Relaxed structures from a DFT study of these cases:
- Al in place of one Ir atom in the top plane of the Ir(100) surface
- Al in place of one Ir atom 1.8 Å below the Ir(100) surface
- Al in place of one Ir atom 3.8 Å below the Ir(100) surface

They can include metastable forms, forms that only their symmetry keeps from distorting, and reference structures, such as a clean host or a free molecule. Many lattices were held, and may come from another functional. Learned potentials proposed many of the starting structures, and made any amorphous part.

A slab (1 Al and 47 Ir atoms), relaxed in rev-vdW-DF2 with the first 16 atoms held:
48
Lattice="7.7231 0 0 0 7.7231 0 0 0 23.2" pbc="T T F"
Ir 1.931 0 5.5
Ir 5.792 0 5.5
Ir 0 1.931 5.5
Ir 3.862 1.931 5.5
Ir 1.931 3.862 5.5
Ir 5.792 3.862 5.5
Ir 0 5.792 5.5
Ir 3.862 5.792 5.5
Ir 0 0 7.431
Ir 3.862 0 7.431
Ir 1.931 1.931 7.431
Ir 5.792 1.931 7.431
Ir 0 3.862 7.431
Ir 3.862 3.862 7.431
Ir 1.931 5.792 7.431
Ir 5.792 5.792 7.431
Ir 5.792 3.866 9.348
Ir 3.866 5.792 9.348
Ir 7.719 5.792 9.348
Ir 5.792 7.719 9.348
Ir 3.868 1.931 9.359
Ir 7.717 1.931 9.359
Ir 1.931 3.868 9.359
Ir 1.931 7.717 9.359
Ir 0 0.001 11.288
Ir 3.861 0.001 11.288
Ir 1.93 1.931 11.294
Ir 5.792 1.931 11.273
Ir 0 3.862 11.289
Ir 3.861 3.861 11.288
Ir 1.93 5.793 11.273
Ir 5.792 5.793 11.298
Ir 1.93 0.01 13.24
Ir 5.792 0.011 13.215
Ir 0.009 1.931 13.239
Ir 3.851 1.931 13.24
Ir 1.93 3.852 13.24
Ir 5.792 3.852 13.215
Ir 0.01 5.793 13.215
Ir 3.851 5.793 13.215
Ir 5.792 1.931 15.049
Ir 1.93 5.793 15.049
Ir 3.879 3.88 15.061
Ir 7.704 3.88 15.061
Ir 5.792 5.793 15.056
Ir 3.879 7.705 15.061
Ir 7.704 7.705 15.061
Al 1.926 1.933 15.164

A slab (1 Al and 47 Ir atoms), relaxed in rev-vdW-DF2 with the first 16 atoms held:
48
Lattice="7.7231 0 0 0 7.7231 0 0 0 23.2" pbc="T T F"
Ir 1.931 0 5.5
Ir 5.792 0 5.5
Ir 0 1.931 5.5
Ir 3.862 1.931 5.5
Ir 1.931 3.862 5.5
Ir 5.792 3.862 5.5
Ir 0 5.792 5.5
Ir 3.862 5.792 5.5
Ir 0 0 7.431
Ir 3.862 0 7.431
Ir 1.931 1.931 7.431
Ir 5.792 1.931 7.431
Ir 0 3.862 7.431
Ir 3.862 3.862 7.431
Ir 1.931 5.792 7.431
Ir 5.792 5.792 7.431
Ir 1.931 0 9.341
Ir 5.792 3.861 9.341
Ir 5.792 0 9.353
Ir 0 1.931 9.353
Ir 3.861 1.931 9.353
Ir 1.931 3.862 9.364
Ir 0 5.792 9.353
Ir 3.861 5.792 9.354
Ir 3.865 0 11.279
Ir 7.72 0 11.279
Ir 1.931 1.932 11.294
Ir 5.792 1.928 11.279
Ir 0.001 3.861 11.294
Ir 3.86 3.861 11.294
Ir 1.931 5.791 11.294
Ir 5.792 5.795 11.279
Ir 1.931 0 13.24
Ir 5.793 0 13.236
Ir 3.873 1.919 13.219
Ir 7.712 1.919 13.219
Al 1.931 3.861 13.192
Ir 5.793 3.861 13.241
Ir 3.873 5.803 13.219
Ir 7.712 5.804 13.219
Ir 1.931 1.977 15.03
Ir 0.048 3.861 15.03
Ir 3.814 3.861 15.03
Ir 1.931 5.745 15.029
Ir 3.864 0 15.061
Ir 7.721 0 15.061
Ir 5.792 1.929 15.061
Ir 5.792 5.794 15.061

A slab (1 Al and 47 Ir atoms), relaxed in rev-vdW-DF2 with the first 16 atoms held:
48
Lattice="7.7231 0 0 0 7.7231 0 0 0 23.2" pbc="T T F"
Ir 1.931 0 5.5
Ir 5.792 0 5.5
Ir 0 1.931 5.5
Ir 3.862 1.931 5.5
Ir 1.931 3.862 5.5
Ir 5.792 3.862 5.5
Ir 0 5.792 5.5
Ir 3.862 5.792 5.5
Ir 0 0 7.431
Ir 3.862 0 7.431
Ir 1.931 1.931 7.431
Ir 5.792 1.931 7.431
Ir 0 3.862 7.431
Ir 3.862 3.862 7.431
Ir 1.931 5.792 7.431
Ir 5.792 5.792 7.431
Ir 1.936 0 9.349
Ir 5.787 0 9.349
Ir 0 1.936 9.349
Ir 0 5.787 9.349
Ir 3.861 1.933 9.361
Ir 1.933 3.862 9.361
Ir 5.79 3.861 9.361
Ir 3.862 5.79 9.361
Ir 0 0 11.287
Ir 3.861 0 11.287
Ir 1.92 1.92 11.284
Ir 5.803 1.92 11.284
Ir 0 3.861 11.286
Al 3.862 3.861 11.264
Ir 1.92 5.803 11.284
Ir 5.803 5.803 11.284
Ir 1.934 0 13.237
Ir 5.788 0 13.237
Ir 0 1.935 13.237
Ir 3.861 1.948 13.223
Ir 1.948 3.862 13.223
Ir 5.775 3.862 13.222
Ir 0 5.788 13.237
Ir 3.861 5.775 13.223
Ir 0 0 15.053
Ir 3.861 0 15.053
Ir 1.928 1.929 15.064
Ir 5.794 1.929 15.064
Ir 0 3.861 15.053
Ir 3.862 3.862 15.055
Ir 1.929 5.794 15.064
Ir 5.794 5.794 15.064
